Relaxed surfaces of MgYb2MnCo4Ni (Imma)

Miller indices refer to the conventional cell with roughly a = 5.0 Å, b = 15.1 Å, c = 7.1 Å. A slab's termination, or an adsorbate's site, needn't be the most stable one. Unless it was free, the lattice is the bulk crystal's, which may come from another functional.

A (101) slab with N added as an adsorbate (32 Co, 8 Mg, 8 Mn, 1 N, 8 Ni and 16 Yb atoms, net moment 77.9 μB), relaxed in RPBE with the first 45 atoms held:
73
Lattice="8.8191 0 0 -0.0091 15.2803 0 0 0 23.5708" pbc="T T F"
Yb 1.756 0.024 6.589
Yb 5.716 2.425 6.634
Ni 2.843 2.716 6.66
Co 7.606 5.057 6.704
Yb 6.181 7.791 6.691
Yb 1.194 10.051 6.711
Co 3.19 12.599 6.687
Mg 1.533 5.12 7.048
Mg 5.938 12.673 7.066
Mn 5.842 5.103 8.338
Mn 1.424 12.699 8.317
Mn 8.088 1.215 8.351
Ni 3.709 1.261 8.447
Co 8.206 6.41 8.43
Mn 3.683 8.868 8.381
Co 3.793 14 8.387
Co 1.444 2.599 8.519
Co 8.176 3.767 8.492
Co 3.626 3.901 8.526
Co 1.509 7.548 8.53
Co 5.94 10.233 8.534
Co 3.809 11.376 8.505
Co 7.997 11.471 8.535
Co 7.978 13.913 8.501
Co 5.918 15.156 8.477
Co 3.574 6.321 8.564
Ni 8.092 8.933 8.567
Yb 1.534 0.02 9.914
Yb 5.83 2.507 9.962
Mg 1.494 5.036 10.04
Yb 5.931 7.669 9.976
Yb 1.429 10.144 9.995
Mg 5.897 12.669 10.014
Co 0.077 2.539 10.525
Co 4.353 5.057 10.546
Co 4.504 10.201 10.547
Co 8.736 12.676 10.523
Ni 4.407 15.263 10.495
Ni 0.014 7.613 10.576
Mg 2.937 2.56 11.031
Yb 7.419 5.089 11.109
Mg 7.343 10.208 11.057
Yb 2.992 12.733 11.076
Yb 7.309 15.208 11.095
Yb 2.896 7.576 11.157
Co 2.915 0.054 12.543
Co 0.851 1.28 12.505
Co 0.791 3.701 12.543
Co 5.241 11.403 12.52
Co 7.298 12.65 12.531
Ni 5.145 13.945 12.501
Co 5.034 1.188 12.647
Co 5.064 3.827 12.596
Co 2.959 5.003 12.591
Ni 0.721 6.336 12.624
Mn 5.091 6.308 12.631
Co 7.411 7.698 12.61
Co 0.63 11.497 12.559
Co 0.652 8.877 12.678
Co 5.214 8.947 12.655
Mn 3.016 10.183 12.745
Mn 0.735 14.007 12.695
Mn 7.404 2.507 12.759
N 5.932 7.535 13.672
Mg 2.882 2.496 14.021
Mg 7.33 10.252 13.976
Co 5.628 2.532 14.38
Ni 1.505 4.885 14.429
Yb 7.382 5.365 14.415
Yb 2.75 7.534 14.448
Co 1.254 10.269 14.377
Yb 3.242 12.813 14.354
Yb 7.05 15.08 14.382

A (101) slab with N added as an adsorbate (32 Co, 8 Mg, 8 Mn, 1 N, 8 Ni and 16 Yb atoms, net moment 79.5 μB), relaxed in RPBE with the first 45 atoms held:
73
Lattice="8.8191 0 0 -0.0091 15.2803 0 0 0 23.5708" pbc="T T F"
Yb 1.756 0.024 6.589
Yb 5.716 2.425 6.634
Ni 2.843 2.716 6.66
Co 7.606 5.057 6.704
Yb 6.181 7.791 6.691
Yb 1.194 10.051 6.711
Co 3.19 12.599 6.687
Mg 1.533 5.12 7.048
Mg 5.938 12.673 7.066
Mn 5.842 5.103 8.338
Mn 1.424 12.699 8.317
Mn 8.088 1.215 8.351
Ni 3.709 1.261 8.447
Co 8.206 6.41 8.43
Mn 3.683 8.868 8.381
Co 3.793 14 8.387
Co 1.444 2.599 8.519
Co 8.176 3.767 8.492
Co 3.626 3.901 8.526
Co 1.509 7.548 8.53
Co 5.94 10.233 8.534
Co 3.809 11.376 8.505
Co 7.997 11.471 8.535
Co 7.978 13.913 8.501
Co 5.918 15.156 8.477
Co 3.574 6.321 8.564
Ni 8.092 8.933 8.567
Yb 1.534 0.02 9.914
Yb 5.83 2.507 9.962
Mg 1.494 5.036 10.04
Yb 5.931 7.669 9.976
Yb 1.429 10.144 9.995
Mg 5.897 12.669 10.014
Co 0.077 2.539 10.525
Co 4.353 5.057 10.546
Co 4.504 10.201 10.547
Co 8.736 12.676 10.523
Ni 4.407 15.263 10.495
Ni 0.014 7.613 10.576
Mg 2.937 2.56 11.031
Yb 7.419 5.089 11.109
Mg 7.343 10.208 11.057
Yb 2.992 12.733 11.076
Yb 7.309 15.208 11.095
Yb 2.896 7.576 11.157
Co 2.922 0.062 12.53
Co 0.867 1.277 12.5
Co 0.804 3.693 12.541
Co 5.259 8.957 12.55
Co 0.606 11.49 12.546
Ni 5.088 14.015 12.458
Co 5.038 1.209 12.623
Co 5.076 3.821 12.591
Co 2.991 4.996 12.553
Ni 0.722 6.331 12.625
Co 7.323 7.703 12.588
Co 5.248 11.383 12.606
Co 7.32 12.637 12.604
Mn 5.161 6.375 12.725
Co 0.643 8.872 12.677
Mn 3.01 10.176 12.74
Mn 0.749 13.998 12.732
Mn 7.41 2.467 12.759
N 5.785 12.823 13.732
Mg 2.897 2.468 14.022
Mg 7.334 10.132 13.99
Co 5.638 2.519 14.382
Ni 1.589 4.877 14.408
Yb 7.532 5.168 14.436
Co 1.256 10.285 14.372
Yb 3.432 12.79 14.406
Yb 6.904 14.904 14.422
Yb 2.67 7.577 14.481

A (101) slab (32 Co, 8 Mg, 8 Mn, 8 Ni and 16 Yb atoms, net moment 80.5 μB), relaxed in RPBE with the first 45 atoms held:
72
Lattice="8.8191 0 0 -0.0091 15.2803 0 0 0 23.5708" pbc="T T F"
Yb 1.756 0.024 6.589
Yb 5.716 2.425 6.634
Ni 2.843 2.716 6.66
Co 7.606 5.057 6.704
Yb 6.181 7.791 6.691
Yb 1.194 10.051 6.711
Co 3.19 12.599 6.687
Mg 1.533 5.12 7.048
Mg 5.938 12.673 7.066
Mn 5.842 5.103 8.338
Mn 1.424 12.699 8.317
Mn 8.088 1.215 8.351
Ni 3.709 1.261 8.447
Co 8.206 6.41 8.43
Mn 3.683 8.868 8.381
Co 3.793 14 8.387
Co 1.444 2.599 8.519
Co 8.176 3.767 8.492
Co 3.626 3.901 8.526
Co 1.509 7.548 8.53
Co 5.94 10.233 8.534
Co 3.809 11.376 8.505
Co 7.997 11.471 8.535
Co 7.978 13.913 8.501
Co 5.918 15.156 8.477
Co 3.574 6.321 8.564
Ni 8.092 8.933 8.567
Yb 1.534 0.02 9.914
Yb 5.83 2.507 9.962
Mg 1.494 5.036 10.04
Yb 5.931 7.669 9.976
Yb 1.429 10.144 9.995
Mg 5.897 12.669 10.014
Co 0.077 2.539 10.525
Co 4.353 5.057 10.546
Co 4.504 10.201 10.547
Co 8.736 12.676 10.523
Ni 4.407 15.263 10.495
Ni 0.014 7.613 10.576
Mg 2.937 2.56 11.031
Yb 7.419 5.089 11.109
Mg 7.343 10.208 11.057
Yb 2.992 12.733 11.076
Yb 7.309 15.208 11.095
Yb 2.896 7.576 11.157
Co 2.924 0.047 12.54
Co 0.856 1.274 12.506
Co 0.806 3.696 12.545
Co 5.244 11.408 12.536
Co 7.297 12.646 12.541
Ni 5.146 13.94 12.502
Co 5.044 1.191 12.637
Co 5.07 3.829 12.576
Co 2.986 4.999 12.555
Ni 0.72 6.336 12.627
Co 7.321 7.721 12.595
Co 5.263 8.963 12.57
Co 0.613 11.497 12.565
Mn 7.41 2.493 12.734
Mn 5.158 6.382 12.721
Co 0.626 8.877 12.681
Mn 0.739 14.009 12.696
Mn 2.995 10.173 12.751
Mg 2.894 2.475 14.02
Mg 7.303 10.203 14.006
Co 5.639 2.541 14.365
Ni 1.584 4.882 14.411
Yb 7.53 5.173 14.435
Co 1.23 10.271 14.385
Yb 3.233 12.803 14.363
Yb 7.047 15.086 14.384
Yb 2.669 7.575 14.485
